Relaxed structures: Zn0.0625Cd0.9375Te/Zn0.25Mg0.75Te on Zn0.1875Cd0.8125Te(001)

Each layer is strained to the substrate's lattice, and an alloy is one quasirandom cell.

Bulk Zn0.25Mg0.75Te, strained in its (001) plane (12 Mg, 16 Te and 4 Zn atoms), relaxed in r2SCAN+rVV10:
32
Lattice="9.1146 0 0 0 9.1146 0 0 0 12.5005" pbc="T T T"
Zn 0.044 0.022 0.802
Mg 4.505 0.002 0.804
Mg 4.518 4.531 0.808
Mg 0.055 4.555 0.802
Te 6.911 0.017 2.251
Te 6.845 4.555 2.319
Te 2.192 9.111 2.405
Te 2.28 4.555 2.474
Zn 2.248 2.256 3.882
Mg 6.838 2.271 3.881
Zn 2.259 6.852 3.888
Mg 6.856 6.86 3.876
Te 0.07 2.275 5.401
Te 4.466 2.275 5.37
Te 0.086 6.834 5.42
Te 4.471 6.851 5.39
Mg 0.056 0.007 7.011
Mg 4.52 0.021 7.003
Mg 0.054 4.547 7.013
Mg 4.503 4.551 7.007
Te 6.842 0.008 8.548
Te 6.841 4.567 8.566
Te 2.287 0.07 8.668
Te 2.269 4.46 8.696
Zn 2.253 2.247 10.205
Mg 6.841 2.277 10.176
Mg 2.276 6.836 10.183
Mg 6.862 6.86 10.18
Te 0.078 2.204 11.748
Te 4.469 2.267 11.681
Te 4.56 6.824 11.744
Te 0.02 6.923 11.808

A superlattice of the two layers (22 Cd, 17 Mg, 48 Te and 9 Zn atoms), relaxed in r2SCAN:
96
Lattice="9.1146 0 0 0 9.1146 0 0 0 38.477" pbc="T T T"
Cd 4.525 4.564 0.719
Cd 0.033 4.562 0.754
Zn 0.041 9.11 0.784
Cd 4.535 9.11 0.768
Te 6.943 9.113 2.287
Te 2.291 4.56 2.435
Te 6.825 4.559 2.365
Te 2.186 9.112 2.357
Cd 6.852 2.256 4.012
Cd 6.852 6.858 4.015
Cd 2.269 2.255 4.056
Cd 2.269 6.859 4.061
Te 4.573 2.271 5.696
Te 9.105 2.28 5.718
Te 4.574 6.842 5.698
Te 9.104 6.834 5.721
Cd 4.567 0 7.375
Cd 9.114 0 7.38
Cd 4.567 4.556 7.383
Cd 9.114 4.556 7.39
Te 2.283 -0.001 9.038
Te 6.84 -0.001 9.046
Te 2.276 4.556 9.063
Te 6.847 4.556 9.071
Cd 2.256 2.264 10.728
Cd 6.866 2.264 10.73
Cd 2.257 6.849 10.728
Cd 6.866 6.849 10.73
Te 0.003 2.176 12.443
Te 4.562 2.289 12.36
Te 4.563 6.824 12.36
Te 0.003 6.936 12.444
Cd 4.568 0 14.007
Zn 9.113 -0.001 13.991
Cd 4.569 4.556 14.043
Cd 9.113 4.556 13.996
Te 2.172 0 15.528
Te 6.951 0 15.553
Te 2.263 4.557 15.673
Te 6.861 4.557 15.698
Cd 2.237 2.227 17.269
Cd 6.886 2.227 17.304
Cd 2.235 6.888 17.268
Cd 6.886 6.886 17.304
Te 4.544 2.256 18.904
Te 4.543 6.856 18.898
Te 0.022 2.192 19.029
Te 0.022 6.933 19.026
Mg 0.031 4.565 20.52
Mg 4.518 4.559 20.476
Mg 4.527 9.11 20.51
Zn 0.033 0.006 20.553
Te 6.82 4.571 22.034
Te 6.902 9.106 21.995
Te 2.209 9.112 22.115
Te 2.283 4.565 22.163
Zn 2.255 2.266 23.587
Mg 6.838 2.272 23.583
Mg 6.84 6.847 23.622
Zn 2.255 6.852 23.608
Te 0.067 2.28 25.108
Te 4.471 2.272 25.085
Te 4.459 6.844 25.127
Te 0.08 6.833 25.15
Mg 0.045 0.019 26.732
Mg 4.506 0.02 26.723
Mg 0.041 4.536 26.737
Mg 4.497 4.538 26.728
Te 6.83 0.001 28.269
Te 6.831 4.557 28.287
Te 2.278 0.073 28.389
Te 2.263 4.472 28.412
Zn 2.257 2.257 29.92
Mg 6.837 2.268 29.895
Mg 2.27 6.841 29.91
Mg 6.847 6.848 29.898
Te 4.469 2.288 31.414
Te 0.075 2.211 31.458
Te 4.552 6.818 31.482
Te 0.008 6.911 31.524
Zn 0.043 0.023 33.007
Mg 4.513 0.014 33.023
Mg 0.042 4.546 33.028
Mg 4.502 4.536 33.076
Te 6.917 0.024 34.457
Te 2.191 0.006 34.612
Te 6.853 4.543 34.574
Te 2.242 4.555 34.736
Zn 2.228 2.239 36.132
Mg 6.878 2.244 36.124
Zn 2.23 6.878 36.121
Mg 6.881 6.879 36.085
Te 4.486 6.86 37.538
Te 4.477 2.257 37.557
Te 0.076 2.167 37.703
Te 0.071 6.949 37.686
